Relaxed surfaces of CuIn4SbF20 (P-1)

Miller indices refer to the conventional cell with roughly a = 5.5 Å, b = 5.2 Å, c = 26.2 Å, alpha = 89.5°, beta = 90.8°, gamma = 89.7°. A slab's termination, or an adsorbate's site, needn't be the most stable one. Unless it was free, the lattice is the bulk crystal's, which may come from another functional.

A (001) slab (2 Cu, 40 F, 8 In and 2 Sb atoms), relaxed in r2SCAN+rVV10:
52
Lattice="5.2517 0 0 0.0276 5.5437 0 0 0 38.9139" pbc="T T F"
F 1.64 1.614 7.293
F 0.28 4.092 7.331
Sb 1.113 2.919 8.494
F 2.734 3.829 8.498
F 4.787 2.053 8.987
F 1.882 1.776 9.969
F 0.703 4.179 10.015
F 4.332 0.787 11.408
F 3.488 3.602 11.438
In 2.625 1.805 11.93
In 5.234 4.552 11.948
F 1.686 0.039 12.416
F 0.901 2.798 12.534
F 3.366 2.046 13.857
F 4.517 4.843 13.873
F 0.917 1.312 15.246
F 1.727 4.091 15.231
In 2.648 2.325 15.783
In 5.254 5.096 15.793
F 3.473 0.515 16.319
F 4.409 3.285 16.299
F 1.999 2.749 17.717
F 0.671 5.505 17.72
F 3.987 1.43 19.039
F 3.92 4.201 19.049
Cu 0 0 19.457
Cu 2.64 2.772 19.457
F 1.359 1.343 19.864
F 1.293 4.114 19.875
F 4.609 0.039 21.194
F 3.281 2.795 21.197
F 0.87 2.259 22.615
F 1.806 5.028 22.595
In 0.025 0.447 23.121
In 2.631 3.219 23.131
F 3.552 1.453 23.683
F 4.362 4.232 23.668
F 0.762 0.701 25.041
F 1.914 3.498 25.057
F 4.378 2.746 26.38
F 3.593 5.504 26.498
In 0.045 0.992 26.966
In 2.654 3.738 26.984
F 1.792 1.942 27.475
F 0.947 4.757 27.506
F 4.576 1.364 28.899
F 3.397 3.768 28.945
F 0.492 3.49 29.927
F 2.546 1.715 30.416
Sb 4.166 2.624 30.42
F 4.999 1.452 31.583
F 3.639 3.929 31.62

A (001) slab (4 Cu, 80 F, 16 In and 4 Sb atoms), relaxed in r2SCAN+rVV10 with the first 58 atoms held:
104
Lattice="5.2517 0 0 0.0276 5.5437 0 0 0 65.0929" pbc="T T F"
F 3.978 1.419 19.067
F 3.928 4.19 19.081
Cu 0 0 19.457
Cu 2.64 2.772 19.457
F 1.351 1.354 19.833
F 1.302 4.125 19.847
F 4.666 0.03 21.211
F 3.226 2.78 21.212
F 0.878 2.155 22.702
F 1.794 4.927 22.673
In 0.023 0.351 23.176
In 2.632 3.124 23.178
F 3.548 1.356 23.696
F 4.364 4.132 23.678
F 0.692 0.552 25.127
F 1.977 3.383 25.129
F 4.385 2.578 26.507
F 3.602 5.344 26.643
In 0.051 0.824 27.082
In 2.661 3.578 27.078
F 1.799 1.781 27.517
F 0.962 4.595 27.616
F 4.67 1.231 29.04
F 3.368 3.558 29.055
F 0.365 3.366 30.239
F 2.5 1.425 30.355
Sb 4.06 2.406 30.554
F 4.846 1.235 31.744
F 3.34 3.623 31.74
F 0.708 3.654 33.349
F 2.214 1.265 33.353
Sb 1.493 2.482 34.539
F 3.054 3.463 34.738
F 5.188 1.522 34.854
F 2.186 1.331 36.038
F 0.883 3.657 36.053
F 4.591 0.293 37.477
F 3.755 3.107 37.576
In 2.893 1.31 38.015
In 0.251 4.064 38.011
F 1.98 5.088 38.45
F 1.168 2.31 38.586
F 3.577 1.505 39.964
F 4.861 4.336 39.966
F 1.19 0.757 41.414
F 2.006 3.532 41.397
In 2.922 1.764 41.914
In 0.279 4.537 41.917
F 4.675 2.733 42.391
F 3.787 5.505 42.42
F 2.328 2.109 43.88
F 0.888 4.858 43.881
F 4.252 0.764 45.246
F 4.203 3.535 45.26
Cu 2.914 2.116 45.636
Cu 0.302 4.888 45.636
F 1.625 0.698 46.012
F 1.576 3.469 46.026
F 1.643 1.615 7.287
F 0.283 4.092 7.323
Sb 1.114 2.92 8.487
F 2.735 3.829 8.492
F 4.788 2.053 8.98
F 1.883 1.776 9.962
F 0.704 4.18 10.008
F 4.334 0.787 11.401
F 3.489 3.603 11.431
In 2.627 1.806 11.922
In 5.235 4.552 11.941
F 1.687 0.04 12.408
F 0.902 2.798 12.527
F 3.368 2.048 13.849
F 4.517 4.845 13.865
F 0.918 1.316 15.238
F 1.727 4.095 15.223
In 2.65 2.328 15.774
In 5.253 5.1 15.784
F 3.473 0.519 16.313
F 4.411 3.288 16.294
F 2.013 2.755 17.71
F 0.656 5.509 17.713
F 3.54 2.133 47.383
F 4.925 4.923 47.38
F 1.143 1.6 48.799
F 2.08 4.369 48.78
In 2.904 2.56 49.319
In 0.328 5.332 49.309
F 3.827 0.794 49.87
F 4.635 3.572 49.855
F 1.037 0.043 51.228
F 2.186 2.84 51.244
F 4.651 2.09 52.566
F 3.867 4.848 52.685
In 0.319 0.336 53.152
In 2.927 3.083 53.171
F 2.065 1.286 53.662
F 1.22 4.101 53.692
F 4.85 0.708 55.085
F 3.67 3.112 55.131
F 0.766 2.835 56.113
F 2.819 1.059 56.601
Sb 4.44 1.968 56.606
F 0.019 0.796 57.77
F 3.911 3.273 57.806
